Relaxed structures: Pm-3m KMgF3(100) on R-3m NaErS2(10-14)

2 cells of KMgF3(100) on 1 of NaErS2(10-14), with [010] along [1-210]; the film is strained by +0.7% and −0.9% in the plane and +0.3% along its normal. The learned potential PET-MAD placed the film on the substrate, for up to three pairs of terminations. DFT then relaxed up to 6 Å on each side of the interface, with the rest of the substrate held and the rest of the film rigid, and the same atoms of each slab alone.

The interface (7 Er, 30 F, 10 K, 10 Mg, 7 Na and 14 S atoms), relaxed in r2SCAN+rVV10:
78
Lattice="3.914 0 0 0 7.9543 0 0 0 50.4" pbc="T T F"
S 1.96 6.401 6.57
Na 0.003 4.329 6.697
S 1.958 2.152 6.777
Er 0.001 0.222 6.864
S 0 0.381 9.509
Er 1.957 2.307 9.51
Na 1.956 6.241 9.502
S 3.913 4.182 9.602
S 1.957 2.354 12.277
Na 0 0.251 12.357
Er 0 4.228 12.357
S 1.957 6.102 12.436
Na 1.957 2.177 15.146
S 0 4.28 15.067
Er 1.957 6.154 15.146
S 0 0.073 15.225
Er 0 0.125 17.935
Na 0 4.103 17.935
S 1.957 6.206 17.856
S 1.957 1.999 18.014
S 0.002 0.164 20.622
Er 1.96 2.046 20.731
Na 1.959 5.981 20.698
S 0.003 3.882 20.958
S 1.962 2.026 23.421
S 1.962 5.783 23.439
Na 0.005 7.843 23.434
Er 0.003 3.963 23.74
Mg 1.97 1.866 25.945
F 0.013 2.051 25.92
F 1.975 3.873 25.851
F 0.013 5.671 25.917
Mg 1.969 5.902 25.93
F 1.971 7.864 26.063
F 1.971 1.926 27.933
K 0.014 3.882 27.941
F 1.971 5.845 27.925
K 0.014 7.862 27.935
F 0.015 1.893 29.921
Mg 1.972 1.9 29.921
F 1.972 3.887 29.933
F 0.015 5.88 29.918
Mg 1.972 5.873 29.917
F 1.972 7.864 29.909
F 1.972 1.899 31.907
K 0.015 3.888 31.907
F 1.972 5.876 31.907
K 0.015 7.865 31.907
F 0.015 1.899 33.887
Mg 1.972 1.899 33.887
F 1.972 3.888 33.887
F 0.015 5.876 33.887
Mg 1.972 5.876 33.887
F 1.972 7.865 33.887
F 1.972 1.899 35.867
K 0.015 3.888 35.867
F 1.972 5.876 35.867
K 0.015 7.865 35.867
F 0.015 1.899 37.848
Mg 1.972 1.899 37.848
F 1.972 3.888 37.848
F 0.015 5.876 37.848
Mg 1.972 5.876 37.848
F 1.972 7.865 37.848
F 1.971 1.899 39.835
K 0.013 3.884 39.823
F 1.971 5.876 39.835
K 0.013 7.861 39.823
F 0.013 1.899 41.813
Mg 1.97 1.899 41.828
F 1.971 3.887 41.813
F 0.013 5.876 41.813
Mg 1.97 5.876 41.828
F 1.971 7.865 41.813
K 0.014 3.886 43.734
K 0.014 7.864 43.734
F 1.968 1.899 43.809
F 1.968 5.876 43.809

The strained slab of Pm-3m KMgF3(100) alone (30 F, 10 K and 10 Mg atoms), relaxed in r2SCAN+rVV10:
50
Lattice="3.914 0 0 0 7.9543 0 0 0 32" pbc="T T F"
F 0.02 1.912 7.031
F 0.019 5.887 7.032
F 1.974 3.901 7.069
F 1.973 7.878 7.071
Mg 1.977 1.911 7.166
Mg 1.975 5.89 7.165
K 0.017 3.902 9.043
K 0.021 7.878 9.049
F 1.977 1.911 9.105
F 1.977 5.888 9.105
F 0.022 1.91 11.077
Mg 1.978 1.913 11.088
F 1.98 3.9 11.079
F 0.023 5.888 11.078
Mg 1.98 5.889 11.088
F 1.978 7.878 11.08
F 1.981 1.91 13.068
K 0.024 3.899 13.068
F 1.981 5.887 13.068
K 0.024 7.876 13.068
F 0.024 1.91 15.048
Mg 1.981 1.91 15.048
F 1.981 3.899 15.048
F 0.024 5.887 15.048
Mg 1.981 5.887 15.048
F 1.981 7.876 15.048
F 1.981 1.91 17.028
K 0.024 3.899 17.028
F 1.981 5.887 17.028
K 0.024 7.876 17.028
F 0.024 1.91 19.008
Mg 1.981 1.91 19.008
F 1.981 3.899 19.008
F 0.024 5.887 19.008
Mg 1.981 5.887 19.008
F 1.981 7.876 19.008
F 1.979 1.91 20.995
K 0.021 3.895 20.984
F 1.979 5.887 20.995
K 0.021 7.872 20.984
F 0.022 1.91 22.974
Mg 1.978 1.91 22.989
F 1.979 3.898 22.973
F 0.022 5.887 22.974
Mg 1.978 5.887 22.989
F 1.979 7.875 22.973
K 0.023 3.897 24.895
K 0.023 7.874 24.895
F 1.977 1.91 24.969
F 1.977 5.887 24.969

The interface (7 Er, 30 F, 10 K, 10 Mg, 7 Na and 14 S atoms), relaxed in r2SCAN+rVV10:
78
Lattice="3.914 0 0 0 7.9543 0 0 0 51.2" pbc="T T F"
S 1.96 6.401 6.793
Na 0.003 4.329 6.92
S 1.958 2.152 7
Er 0.001 0.222 7.087
S 0 0.381 9.733
Er 1.957 2.307 9.733
Na 1.956 6.241 9.726
S 3.913 4.182 9.825
S 1.957 2.354 12.501
Na 0 0.251 12.58
Er 0 4.228 12.58
S 1.957 6.102 12.659
S 0 4.28 15.29
S 0 0.073 15.448
Na 1.957 2.177 15.369
Er 1.957 6.154 15.369
S 1.957 6.206 18.079
Er 0 0.125 18.159
S 1.957 1.999 18.238
Na 0 4.103 18.159
S 3.913 0.184 20.873
Er 1.956 2.052 20.949
Na 1.956 6.021 20.942
S 3.912 3.912 21.068
S 1.954 2.13 23.673
S 1.954 5.838 23.738
Er 3.911 4.043 23.778
Na 3.911 7.926 23.77
F 3.909 3.978 26.205
F 3.907 0.037 26.495
K 1.95 1.917 26.586
K 1.95 6.103 26.617
F 1.95 4.006 28.343
Mg 3.907 4.005 28.344
Mg 3.907 0.034 28.447
F 3.907 2.037 28.447
F 3.907 5.978 28.447
F 1.95 0.036 28.528
F 3.907 0.031 30.427
K 1.95 2.034 30.423
F 3.907 4.009 30.385
K 1.95 5.985 30.423
F 1.95 0.032 32.395
Mg 3.907 0.032 32.395
F 3.907 2.021 32.395
F 1.95 4.009 32.395
Mg 3.907 4.009 32.395
F 3.907 5.998 32.395
F 3.907 0.032 34.375
K 1.95 2.021 34.375
F 3.907 4.009 34.375
K 1.95 5.998 34.375
F 1.95 0.032 36.355
Mg 3.907 0.032 36.355
F 3.907 2.021 36.355
F 1.95 4.009 36.355
Mg 3.907 4.009 36.355
F 3.907 5.998 36.355
F 3.907 0.032 38.335
K 1.95 2.021 38.335
F 3.907 4.009 38.335
K 1.95 5.998 38.335
F 1.948 0.032 40.325
Mg 3.907 0.034 40.316
F 3.903 2.021 40.323
F 1.948 4.009 40.325
Mg 3.907 4.011 40.316
F 3.903 5.998 40.323
F 3.905 0.032 42.298
F 3.905 4.009 42.298
K 1.947 2.019 42.351
K 1.947 5.996 42.351
Mg 3.903 0.033 44.237
Mg 3.903 4.01 44.237
F 3.898 2.02 44.324
F 3.898 5.997 44.324
F 1.947 0.033 44.372
F 1.947 4.01 44.372

The strained slab of Pm-3m KMgF3(100) alone (30 F, 10 K and 10 Mg atoms), relaxed in r2SCAN+rVV10:
50
Lattice="3.914 0 0 0 7.9543 0 0 0 32" pbc="T T F"
F 3.902 0.045 7.031
F 3.9 4.019 7.031
K 1.946 2.033 7.105
K 1.947 6.012 7.104
F 1.945 0.044 9.028
Mg 3.902 0.044 9.005
F 3.901 2.032 9.028
F 1.945 4.021 9.028
Mg 3.902 4.021 9.004
F 3.901 6.01 9.025
F 3.902 0.043 11.003
K 1.944 2.031 11.014
F 3.902 4.022 11.003
K 1.947 6.008 11.013
F 1.946 0.043 12.991
Mg 3.903 0.043 12.991
F 3.903 2.032 12.991
F 1.946 4.021 12.991
Mg 3.903 4.021 12.991
F 3.903 6.009 12.991
F 3.903 0.043 14.971
K 1.946 2.032 14.971
F 3.903 4.021 14.971
K 1.946 6.009 14.971
F 1.946 0.043 16.952
Mg 3.903 0.043 16.952
F 3.903 2.032 16.952
F 1.946 4.021 16.952
Mg 3.903 4.021 16.952
F 3.903 6.009 16.952
F 3.903 0.043 18.932
K 1.946 2.032 18.932
F 3.903 4.021 18.932
K 1.946 6.009 18.932
F 1.944 0.043 20.922
Mg 3.903 0.045 20.913
F 3.899 2.033 20.92
F 1.944 4.02 20.922
Mg 3.903 4.022 20.913
F 3.899 6.01 20.92
F 3.901 0.043 22.895
K 1.942 2.03 22.948
F 3.901 4.02 22.895
K 1.942 6.008 22.948
Mg 3.899 0.044 24.834
Mg 3.899 4.021 24.834
F 3.894 2.031 24.92
F 3.894 6.009 24.92
F 1.943 0.044 24.969
F 1.943 4.021 24.969
